Relaxed structures from a DFT study of these cases:
- an O vacancy with added 2 H near the interface of amorphous HfO2 on amorphous InGaZn4O7
- an O vacancy near the interface of amorphous HfO2 on amorphous InGaZn4O7

They can include metastable forms and reference structures, such as a clean host or a free molecule. Learned potentials proposed many of the starting structures, and made any amorphous part.

A periodic cell (Ga11H2Hf40In11O156Zn44, charge +4), relaxed in r2SCAN:
264
Lattice="11 0 0 0 11 0 0 0 26.5684" pbc="T T T"
O 4.364 8.573 0.124
O 2.929 6.404 0.619
O 10.911 7.11 0.562
In 1.466 2.516 0.863
O 9.691 9.504 0.874
O 6.709 8.984 0.983
Zn 0.117 10.793 1.112
Zn 7.307 7.139 1.17
O 6.167 5.563 1.293
O 1.883 9.972 1.253
Zn 5.872 1.807 1.461
O 1.179 4.467 1.45
Zn 2.848 8.34 1.451
O 5.146 10.996 1.541
In 7.96 10.508 1.627
O 10.839 1.566 2.027
Zn 4.412 5.989 1.966
Zn 3.29 0.044 2.137
Zn 10.15 7.915 2.202
O 7.773 1.452 2.308
O 2.613 1.845 2.47
O 5.368 3.288 2.554
Zn 5.497 9.145 2.613
O 8.894 4.133 2.66
Zn 6.923 4.377 2.682
Ga 9.278 2.368 2.778
O 8.405 7.272 2.804
O 4.19 7.783 2.846
Zn 1.439 5.173 3.19
O 3.417 5.412 3.584
O 0.103 6.524 3.635
O 7.033 9.969 3.611
Zn 0.964 1.851 3.721
In 3.717 3.222 3.731
O 10.266 9.192 3.891
O 3.997 10.552 3.977
In 9.049 5.709 4.117
Zn 5.779 0.29 4.362
O 1.703 3.531 4.417
O 9.951 1.885 4.51
O 2.184 8.366 4.547
Zn 8.213 8.704 4.477
O 7.093 4.893 4.6
Ga 3.584 7.026 4.599
Zn 10.152 10.952 4.705
Ga 0.403 7.969 4.754
O 5.022 2.084 5.019
O 1.289 0.308 5.079
Ga 2.746 10.03 5.161
Zn 6.368 3.383 5.453
O 5.056 7.401 5.645
O 8.291 7.198 5.678
Zn 1.069 4.694 5.894
O 10.078 4.969 5.855
Zn 6.534 6.171 6.041
Zn 9.582 3.079 6.096
O 8.911 10.396 6.091
O 2.413 6.099 6.229
O 6.014 10.876 6.366
Ga 1.212 1.357 6.63
O 0.12 7.949 6.567
Zn 5.405 9.007 6.636
O 7.78 2.434 6.714
Zn 4.683 1.329 6.761
Ga 7.705 0.519 6.897
O 0.482 2.997 6.918
O 5.404 4.544 6.88
O 3.3 9.494 6.879
In 9.515 6.567 7.306
Zn 10.213 9.573 7.336
O 2.875 1.144 7.411
Zn 3.735 5.294 7.444
Zn 2.009 7.671 7.52
O 0.181 0.263 7.71
O 7.73 5.474 7.975
O 6.402 8.34 8.239
In 6.653 3.634 8.374
O 5.252 2.047 8.502
Ga 2.672 10.465 8.46
O 7.735 0.29 8.716
Zn 0.682 3.909 8.689
O 10.784 5.631 8.741
O 9.439 8.392 8.734
O 3.531 6.893 8.801
O 2.646 4.156 8.882
O 1.532 9.05 8.89
Zn 3.338 2.36 9.199
Zn 4.666 8.382 9.259
Ga 0.277 0.943 9.426
Zn 5.774 0.533 9.549
In 6.782 6.458 9.511
O 4.226 10.252 9.587
In 7.748 9.364 9.72
O 2.075 0.777 9.848
O 10.7 2.618 9.777
O 5.391 4.935 10.061
In 10.963 8.936 10.274
Zn 8.283 1.349 10.399
O 7.394 3.12 10.4
In 3.341 5.533 10.41
O 10.154 10.892 10.378
Ga 10.317 5.933 10.459
O 6.105 8.035 10.71
O 8.454 6.145 10.863
O 6.9 10.989 11.047
O 4.075 2.117 11.07
O 0.492 7.148 11.212
Zn 5.589 3.361 11.312
O 8.944 8.91 11.46
In 3.374 10.986 11.513
Zn 8.432 4.285 11.586
Zn 10.761 2.642 11.715
O 10.429 4.575 11.73
O 1.655 9.815 12.004
O 2.328 4.656 12.069
O 3.741 6.907 12.123
Zn 2.084 7.965 12.218
Zn 9.485 10.633 12.221
O 9.097 1.599 12.276
Zn 2.707 2.722 12.336
Ga 5.227 7.973 12.31
Zn 8.375 7.404 12.462
O 4.733 9.7 12.673
O 1.016 1.869 12.934
Zn 6.4 10.807 12.875
Zn 0.663 5.433 13.015
O 5.155 3.999 13.172
O 6.523 7.084 13.332
O 3.684 0.918 13.485
O 8.204 4.15 13.547
Zn 3.516 5.176 13.617
Zn 1.131 10.848 13.686
O 6.565 1.611 13.771
Ga 8.278 2.307 13.802
Zn 6.497 5.098 13.909
O 1.467 7.09 13.87
O 10.261 9.97 13.867
O 9.404 6.827 14.021
O 7.249 9.615 14.202
Zn 10.814 8.124 14.321
O 2.907 3.269 14.391
Hf 4.781 2.263 14.566
O 10.935 4.357 14.629
Zn 4.131 10.296 14.665
Hf 1.065 2.682 14.909
O 2.259 9.689 14.988
O 9.372 1.616 15.15
O 4.659 8.402 15.216
Hf 9.266 5.284 15.324
Hf 6.614 7.909 15.255
Hf 8.794 10.39 15.323
O 1 0.822 15.527
O 3.381 5.832 15.515
Hf 2.559 7.737 15.55
O 7.128 5.926 15.584
O 4.858 0.754 15.998
O 5.05 3.671 16.092
O 8.147 3.821 16.229
O 0.652 7.94 16.23
O 8.289 8.52 16.255
H 4.779 6.495 16.413
O 7.636 0.488 16.561
O 10.255 10.007 16.577
O 1.752 3.239 16.759
Hf 1.292 10.317 16.884
Hf 8.839 2.144 17.148
Hf 3.338 4.414 17.089
O 9.741 6.105 17.118
O 5.357 6.734 17.177
Hf 6.577 4.664 17.383
O 2.842 8.8 17.422
Hf 10.006 8.104 17.465
Hf 5.99 0.803 17.677
O 10.245 3.541 17.866
O 1.937 0.735 18.058
O 7.047 2.63 18.125
O 2.838 6.104 18.182
O 10.139 1.06 18.316
Hf 0.885 2.322 18.536
O 4.861 4.304 18.527
Hf 4.034 7.695 18.548
O 5.158 9.915 18.624
O 7.649 5.633 18.733
O 0.207 9.437 18.679
O 8.676 8.654 18.942
H 6.003 9.578 18.965
O 7.487 0.33 19.144
O 2.405 3.726 19.122
Hf 9.589 5.093 19.129
O 4.858 1.56 19.17
O 0.309 6.877 19.368
Hf 9.366 10.623 19.619
O 5.673 7.533 19.829
Hf 1.775 5.557 20.067
Hf 4.184 3.259 20.165
O 8.77 3.519 20.246
O 0.141 4.386 20.327
O 2.916 7.543 20.349
Hf 1.034 8.718 20.337
Hf 7.696 7.708 20.411
O 0.767 1.85 20.5
Hf 7.32 1.988 20.547
O 2.44 10.226 20.463
Hf 4.326 10.984 20.462
O 9.023 6.342 20.927
O 9.095 1.108 20.976
O 5.94 3.476 21.074
O 10.936 10.31 21.072
O 3.475 4.953 21.212
O 3.405 1.573 21.291
O 8.404 9.49 21.282
O 6.09 0.524 21.395
Hf 10.246 2.787 21.51
Hf 4.716 7.386 21.709
O 4.68 9.462 21.792
Hf 1.626 0.6 21.913
O 10.975 8.043 22.087
O 1.313 5.96 22.213
O 6.688 8.051 22.228
O 5.752 5.894 22.557
O 7.66 2.47 22.655
Hf 9.965 6.159 22.74
Hf 9.862 9.883 22.831
Hf 6.441 10.114 22.8
O 10.848 1.111 22.928
O 1.514 3.188 22.86
Hf 6.434 4.072 23.039
O 10.15 4.142 22.995
Hf 2.749 4.614 23.127
O 1.76 9.706 23.054
O 3.544 7.32 23.328
Hf 1.529 7.706 23.494
O 4.494 3.494 23.586
O 8.131 5.48 23.562
O 8.214 10.794 23.591
O 8.94 8.045 23.672
O 2.295 0.996 23.872
O 5.687 0.587 24.198
Hf 7.037 7.119 24.165
Hf 0.522 2.354 24.532
O 5.986 8.905 24.531
O 10.96 6.723 24.557
Hf 7.7 1.469 24.672
O 10.765 9.655 24.705
Zn 9.119 4.07 24.827
O 2.374 5.705 24.783
Hf 4.026 1.897 24.876
O 9.52 2.067 25.011
O 7.14 3.515 24.983
Hf 1.856 10.391 25.128
O 5.558 6.051 25.199
O 2.11 8.361 25.325
Hf 3.874 7.12 25.48
O 2.37 2.955 25.565
O 10.957 4.094 25.622
Hf 9.841 8.133 25.703
O 3.669 0.042 25.792
O 8.113 7.163 25.936
O 0.785 0.886 26.077
Hf 5.527 10.164 26.155
O 7.271 0.359 26.315
Zn 5.906 4.378 26.308
O 5.087 2.589 26.378
Hf 1.038 5.629 26.383

A periodic cell (Ga11H2Hf40In11O156Zn44, charge +4), relaxed in r2SCAN:
264
Lattice="11 0 0 0 11 0 0 0 26.5684" pbc="T T T"
O 4.423 8.553 0.12
O 10.933 7.092 0.525
O 2.975 6.402 0.629
In 1.441 2.51 0.846
O 9.721 9.482 0.811
O 6.764 8.956 0.964
Zn 7.344 7.1 1.126
Zn 0.139 10.782 1.058
O 1.928 9.975 1.171
O 6.175 5.543 1.261
Zn 2.888 8.342 1.433
Zn 5.884 1.786 1.458
O 1.258 4.465 1.486
O 5.17 10.969 1.519
In 8.004 10.482 1.623
O 10.839 1.544 2.01
Zn 4.435 5.97 1.981
Zn 3.311 0.047 2.118
Zn 10.165 7.894 2.168
O 7.788 1.431 2.282
O 2.604 1.833 2.459
O 5.356 3.276 2.526
O 8.891 4.12 2.647
Zn 5.529 9.125 2.579
Zn 6.918 4.36 2.666
Ga 9.284 2.356 2.764
O 8.422 7.256 2.778
O 4.209 7.782 2.845
Zn 1.457 5.174 3.229
O 3.438 5.408 3.603
O 0.105 6.523 3.628
O 7.042 9.959 3.599
Zn 0.968 1.839 3.714
In 3.716 3.204 3.723
O 10.256 9.192 3.876
O 3.983 10.561 3.969
In 9.047 5.699 4.106
Zn 5.773 0.26 4.37
O 1.71 3.516 4.433
O 9.951 1.885 4.499
O 2.177 8.369 4.536
Zn 8.214 8.689 4.461
O 7.085 4.887 4.582
Ga 3.586 7.035 4.598
Ga 0.394 7.971 4.75
Zn 10.139 10.949 4.709
O 5.027 2.076 5.013
O 1.274 0.306 5.086
Ga 2.737 10.035 5.156
Zn 6.366 3.379 5.453
O 8.279 7.191 5.667
O 5.048 7.406 5.659
Zn 1.063 4.686 5.908
O 10.068 4.968 5.852
Zn 6.523 6.166 6.031
Zn 9.572 3.075 6.09
O 8.897 10.404 6.099
O 2.394 6.108 6.23
O 6.002 10.872 6.372
Ga 1.194 1.36 6.636
O 0.1 7.955 6.564
O 7.772 2.434 6.72
Zn 5.389 9.005 6.668
Zn 4.678 1.337 6.763
Ga 7.689 0.519 6.918
O 0.461 2.999 6.931
O 5.396 4.547 6.868
O 3.281 9.497 6.877
In 9.495 6.568 7.307
Zn 10.194 9.577 7.343
O 2.863 1.151 7.409
Zn 3.731 5.31 7.433
Zn 1.996 7.682 7.523
O 0.148 0.279 7.717
O 7.707 5.493 7.99
O 6.381 8.35 8.277
In 6.641 3.649 8.378
O 5.243 2.058 8.505
Ga 2.655 10.472 8.458
O 7.701 0.298 8.741
Zn 0.652 3.921 8.701
O 9.411 8.407 8.749
O 10.73 5.627 8.761
O 3.516 6.907 8.797
O 2.62 4.17 8.863
O 1.506 9.065 8.892
Zn 3.312 2.373 9.189
Zn 4.646 8.389 9.3
Ga 0.243 0.951 9.437
In 6.763 6.472 9.539
Zn 5.756 0.552 9.579
O 4.207 10.266 9.588
O 2.043 0.78 9.84
O 10.701 2.631 9.818
In 7.721 9.377 9.756
O 5.369 4.937 10.043
In 10.928 8.955 10.276
Zn 8.273 1.363 10.441
O 7.39 3.134 10.42
In 3.313 5.533 10.393
O 10.108 10.909 10.393
Ga 10.276 5.951 10.482
O 6.083 8.045 10.757
O 8.417 6.16 10.91
O 4.036 2.133 11.047
O 6.888 0.015 11.093
O 0.482 7.163 11.182
Zn 5.564 3.35 11.278
In 3.33 0.011 11.5
O 8.911 8.916 11.503
Zn 8.416 4.295 11.626
Zn 10.784 2.672 11.752
O 10.411 4.599 11.762
O 1.585 9.873 12.022
O 2.313 4.628 12.064
O 3.695 6.933 12.086
Zn 2.054 8.021 12.186
Zn 9.445 10.645 12.249
O 9.124 1.621 12.327
Zn 2.724 2.709 12.425
Ga 5.181 8 12.359
Zn 8.28 7.429 12.523
O 4.679 9.741 12.65
Zn 6.38 10.812 12.927
O 1.003 1.919 13.033
Zn 0.678 5.476 13.022
O 5.119 3.988 13.131
O 3.694 0.997 13.445
O 6.426 7.073 13.395
Zn 3.515 5.207 13.529
O 8.199 4.188 13.604
Zn 1.058 10.893 13.732
O 6.63 1.644 13.807
O 1.414 7.179 13.826
Ga 8.347 2.34 13.863
Zn 6.454 5.088 13.896
O 10.15 10.019 13.947
O 9.359 6.881 14.058
Zn 10.782 8.161 14.321
O 7.067 9.578 14.309
Hf 4.811 2.293 14.562
O 2.904 3.281 14.571
Zn 4.072 10.342 14.641
O 0.018 4.509 14.671
Hf 0.965 2.711 15.002
O 2.192 9.749 14.986
O 4.521 8.428 15.11
O 9.61 2.097 15.221
Hf 9.267 5.301 15.311
O 3.288 5.854 15.355
Hf 6.427 7.811 15.406
Hf 8.665 10.217 15.399
Hf 2.554 7.762 15.501
O 0.948 0.845 15.623
O 7.114 5.903 15.557
O 4.875 0.765 15.96
O 5.159 3.732 16.031
O 0.626 7.991 16.217
O 8.183 8.466 16.321
O 7.717 0.679 16.393
O 8.172 3.988 16.478
O 10.166 9.985 16.668
Hf 3.353 4.469 16.828
O 1.768 3.251 16.86
Hf 1.25 10.291 16.898
O 9.72 6.088 17.138
Hf 8.918 2.248 17.186
O 5.445 6.838 17.158
Hf 6.526 4.885 17.386
O 2.834 8.762 17.381
Hf 10.038 8.043 17.508
Hf 6.054 0.823 17.602
O 10.343 3.572 18.043
O 1.988 0.66 18.115
O 2.81 6.021 18.115
O 7.083 2.58 18.2
O 10.174 1.055 18.323
O 4.784 4.327 18.441
Hf 4.057 7.589 18.411
O 5.147 9.963 18.537
Hf 0.932 2.257 18.575
O 0.228 9.402 18.706
O 7.61 5.774 18.841
H 5.986 9.62 18.887
O 7.5 0.203 18.999
O 8.701 8.61 18.962
O 4.91 1.586 19.122
Hf 9.532 5.113 19.184
O 0.276 6.834 19.329
O 2.25 3.708 19.4
Hf 9.381 10.558 19.562
O 5.593 7.591 19.835
Hf 4.179 3.308 20.093
Hf 1.748 5.565 20.104
O 8.691 3.489 20.203
Hf 4.293 0.008 20.333
O 2.862 7.496 20.313
Hf 7.26 1.927 20.374
Hf 7.643 7.671 20.375
Hf 1.064 8.698 20.358
O 2.437 10.23 20.449
O 0.639 1.918 20.562
O 10.911 4.636 20.723
O 8.999 1.017 20.895
O 8.969 6.355 20.969
O 5.92 3.359 21.078
O 10.955 10.301 21.086
O 3.379 1.579 21.172
O 3.633 5.095 21.183
O 6.076 0.374 21.279
O 8.392 9.454 21.285
Hf 10.029 2.687 21.574
Hf 4.687 7.19 21.651
Hf 1.607 0.635 21.872
O 4.473 9.467 21.927
O 10.996 7.988 22.068
O 1.429 5.951 22.249
O 6.577 8.074 22.17
H 3.598 9.522 22.411
O 5.895 5.834 22.476
Hf 10.199 5.877 22.524
O 7.869 2.511 22.564
Hf 9.836 9.851 22.807
Hf 6.529 10.104 22.8
O 10.852 1.104 22.931
O 1.755 3.221 22.922
Hf 6.573 4.025 22.981
O 1.995 9.632 22.979
O 10.31 3.911 23.175
Hf 2.937 4.663 23.152
O 3.587 7.234 23.322
O 8.298 5.465 23.48
Hf 1.522 7.689 23.522
O 8.247 10.875 23.544
O 4.629 3.494 23.595
O 2.31 0.96 23.829
O 8.832 8.25 23.751
O 5.75 0.6 24.134
Hf 7.12 7.083 24.089
Hf 0.573 2.398 24.484
O 10.917 6.665 24.461
O 6.051 8.894 24.514
O 10.92 9.542 24.584
Hf 7.756 1.474 24.716
Hf 4.071 1.89 24.844
O 2.409 5.677 24.815
O 7.22 3.531 24.941
Zn 9.185 4.099 24.91
O 9.564 2.046 25.065
O 5.604 6.037 25.132
Hf 1.917 10.38 25.129
O 2.175 8.333 25.325
Hf 3.925 7.098 25.482
O 2.433 2.897 25.59
Hf 9.849 8.094 25.637
O 3.744 0.02 25.732
O 0.02 4.047 25.728
O 8.161 7.045 25.897
O 0.815 0.86 26.036
Hf 5.586 10.13 26.131
O 7.326 0.317 26.299
O 5.191 2.548 26.324
Zn 5.942 4.373 26.255
Hf 1.089 5.614 26.422

A periodic cell (Ga11H2Hf40In11O156Zn44, charge +4), relaxed in HSE06:
264
Lattice="11 0 0 0 11 0 0 0 26.5684" pbc="T T T"
O 4.423 8.551 0.102
O 10.931 7.085 0.512
O 2.969 6.405 0.611
In 1.453 2.504 0.844
O 9.719 9.479 0.812
O 6.762 8.95 0.953
Zn 0.142 10.784 1.045
Zn 7.343 7.088 1.113
O 1.926 9.981 1.185
O 6.164 5.537 1.259
Zn 5.893 1.777 1.438
Zn 2.881 8.344 1.403
O 1.262 4.458 1.464
O 5.161 10.962 1.502
In 7.996 10.472 1.599
O 10.857 1.552 2.001
Zn 4.426 5.991 1.972
Zn 3.308 0.055 2.126
O 7.816 1.412 2.249
Zn 10.17 7.878 2.165
O 2.61 1.845 2.455
O 5.368 3.247 2.534
Zn 5.521 9.135 2.561
Ga 9.294 2.348 2.745
O 8.889 4.107 2.652
Zn 6.912 4.357 2.664
O 8.43 7.23 2.772
O 4.193 7.796 2.836
Zn 1.466 5.168 3.207
O 3.446 5.413 3.6
O 0.108 6.514 3.634
O 7.042 9.951 3.585
Zn 0.975 1.846 3.717
In 3.725 3.205 3.713
O 10.253 9.179 3.887
O 3.975 10.563 3.979
In 9.05 5.678 4.104
Zn 5.765 0.243 4.389
O 1.727 3.524 4.421
Zn 8.214 8.647 4.407
O 9.956 1.882 4.48
O 7.089 4.878 4.576
Ga 3.586 7.045 4.585
O 2.171 8.365 4.563
Zn 10.131 10.946 4.71
Ga 0.388 7.957 4.758
O 5.016 2.093 5.023
O 1.278 0.312 5.096
Ga 2.731 10.034 5.165
Zn 6.365 3.385 5.476
O 5.044 7.423 5.639
O 8.279 7.173 5.661
O 10.065 4.96 5.845
Zn 1.067 4.675 5.902
Zn 6.509 6.173 5.991
Zn 9.581 3.062 6.08
O 8.906 10.446 6.117
O 2.394 6.097 6.242
O 6.006 10.881 6.38
O 0.082 7.941 6.567
Ga 1.201 1.348 6.653
O 7.775 2.44 6.734
Zn 5.381 9.006 6.686
Zn 4.676 1.347 6.77
Ga 7.685 0.53 6.936
O 0.467 2.987 6.93
O 5.418 4.573 6.888
O 3.281 9.508 6.884
In 9.487 6.548 7.3
Zn 10.176 9.572 7.332
O 2.867 1.147 7.422
Zn 3.733 5.314 7.45
Zn 1.991 7.671 7.529
O 0.178 0.257 7.736
O 7.731 5.485 8.04
O 6.369 8.347 8.298
In 6.651 3.66 8.387
O 5.257 2.074 8.508
Ga 2.653 10.466 8.471
Zn 0.65 3.918 8.707
O 9.385 8.408 8.739
O 7.696 0.29 8.753
O 10.721 5.626 8.764
O 3.513 6.901 8.818
O 2.623 4.171 8.887
O 1.512 9.053 8.904
Zn 3.317 2.37 9.196
Zn 4.641 8.384 9.328
Ga 0.263 0.935 9.45
Zn 5.749 0.551 9.575
In 6.769 6.473 9.553
O 4.205 10.265 9.601
O 2.058 0.772 9.848
O 10.726 2.612 9.825
In 7.705 9.378 9.762
O 5.374 4.949 10.055
In 10.895 8.935 10.227
O 7.389 3.14 10.425
In 3.327 5.532 10.403
O 10.137 10.888 10.402
Zn 8.255 1.364 10.461
Ga 10.27 5.953 10.483
O 6.087 8.035 10.768
O 8.418 6.16 10.92
O 6.883 0.017 11.095
O 4.041 2.126 11.053
O 0.453 7.189 11.176
Zn 5.561 3.353 11.278
In 3.343 0.017 11.513
O 8.893 8.917 11.489
Zn 8.426 4.298 11.628
Zn 10.789 2.672 11.758
O 10.421 4.603 11.755
O 2.331 4.64 12.075
O 3.69 6.956 12.07
O 1.623 9.905 12.062
Zn 2.035 8.036 12.174
Zn 9.467 10.629 12.244
O 9.131 1.618 12.332
Zn 2.742 2.721 12.441
Ga 5.177 8.008 12.365
Zn 8.282 7.432 12.526
O 4.687 9.749 12.66
Zn 6.378 10.823 12.933
O 1.018 1.951 13.05
Zn 0.68 5.475 13.031
O 5.121 3.994 13.137
O 3.717 1.018 13.45
O 6.414 7.079 13.405
Zn 3.525 5.222 13.534
O 8.202 4.189 13.608
Zn 1.068 10.902 13.749
O 6.645 1.651 13.819
O 1.417 7.193 13.822
Ga 8.357 2.344 13.864
Zn 6.463 5.091 13.904
O 10.143 10.019 13.954
O 9.357 6.877 14.066
Zn 10.779 8.157 14.327
O 7.069 9.581 14.321
Hf 4.826 2.304 14.57
O 2.919 3.288 14.621
O 0.022 4.519 14.68
Zn 4.076 10.354 14.657
Hf 0.964 2.719 15.016
O 2.201 9.766 15.017
O 4.522 8.434 15.123
O 9.609 2.138 15.232
Hf 9.264 5.3 15.323
O 3.285 5.87 15.358
Hf 6.428 7.816 15.407
Hf 8.665 10.209 15.411
Hf 2.552 7.776 15.5
O 0.931 0.852 15.628
O 7.123 5.91 15.564
O 4.89 0.782 15.966
O 5.176 3.757 16.025
O 0.625 8 16.215
O 8.186 8.462 16.323
O 7.73 0.678 16.403
O 8.172 4.006 16.512
O 10.165 9.98 16.675
Hf 3.353 4.463 16.807
O 1.756 3.26 16.873
Hf 1.243 10.297 16.903
O 9.727 6.09 17.149
Hf 8.918 2.254 17.194
O 5.449 6.835 17.158
Hf 6.517 4.903 17.388
O 2.829 8.746 17.389
Hf 10.043 8.043 17.514
Hf 6.065 0.821 17.61
O 1.981 0.665 18.114
O 10.341 3.568 18.052
O 2.811 6.006 18.116
O 7.086 2.564 18.207
O 10.167 1.058 18.327
O 4.776 4.315 18.427
Hf 4.05 7.572 18.409
O 5.147 9.97 18.54
Hf 0.928 2.26 18.579
O 0.225 9.406 18.707
O 7.603 5.788 18.852
H 5.982 9.626 18.888
O 7.494 0.194 19.009
O 8.704 8.612 18.961
O 4.916 1.581 19.128
Hf 9.517 5.103 19.189
O 0.293 6.851 19.338
O 2.246 3.701 19.409
Hf 9.379 10.558 19.563
O 5.586 7.589 19.832
Hf 4.173 3.302 20.084
Hf 1.751 5.565 20.095
O 8.683 3.485 20.204
Hf 4.291 0.005 20.329
O 2.866 7.493 20.306
Hf 7.252 1.92 20.381
Hf 7.642 7.665 20.361
Hf 1.063 8.696 20.354
O 2.436 10.226 20.452
O 0.633 1.918 20.563
O 10.905 4.641 20.714
O 8.994 1.016 20.892
O 8.975 6.358 20.957
O 5.912 3.357 21.072
O 10.952 10.296 21.084
O 3.372 1.575 21.159
O 3.626 5.092 21.173
O 6.066 0.368 21.279
O 8.393 9.448 21.281
Hf 10.023 2.678 21.571
Hf 4.686 7.196 21.647
Hf 1.602 0.632 21.863
O 4.469 9.461 21.924
O 10.996 7.991 22.066
O 1.424 5.957 22.238
O 6.577 8.069 22.158
H 3.598 9.52 22.405
O 5.877 5.837 22.485
Hf 10.204 5.871 22.506
O 7.853 2.504 22.555
Hf 9.83 9.84 22.8
Hf 6.528 10.098 22.796
O 10.856 1.109 22.924
O 1.754 3.236 22.937
Hf 6.566 4.027 22.968
O 1.994 9.635 22.978
Hf 2.938 4.675 23.142
O 10.3 3.912 23.158
O 3.574 7.228 23.311
O 8.29 5.469 23.457
Hf 1.512 7.691 23.519
O 8.244 10.871 23.536
O 4.622 3.499 23.59
O 2.31 0.965 23.815
O 8.824 8.257 23.754
O 5.753 0.598 24.127
Hf 7.119 7.08 24.083
O 10.912 6.666 24.449
Hf 0.573 2.398 24.481
O 6.048 8.892 24.499
O 10.924 9.526 24.573
Hf 7.751 1.472 24.7
Hf 4.067 1.891 24.835
O 2.405 5.681 24.807
O 7.216 3.529 24.921
Zn 9.181 4.093 24.891
O 9.557 2.049 25.05
O 5.6 6.047 25.129
Hf 1.917 10.385 25.105
O 2.178 8.34 25.312
Hf 3.917 7.1 25.467
O 2.432 2.884 25.596
Hf 9.848 8.09 25.63
O 3.744 0.017 25.708
O 0.018 4.048 25.711
O 8.166 7.035 25.886
O 0.815 0.858 26.02
Hf 5.582 10.128 26.12
Zn 5.936 4.375 26.24
O 7.32 0.312 26.284
O 5.192 2.547 26.309
Hf 1.085 5.607 26.407
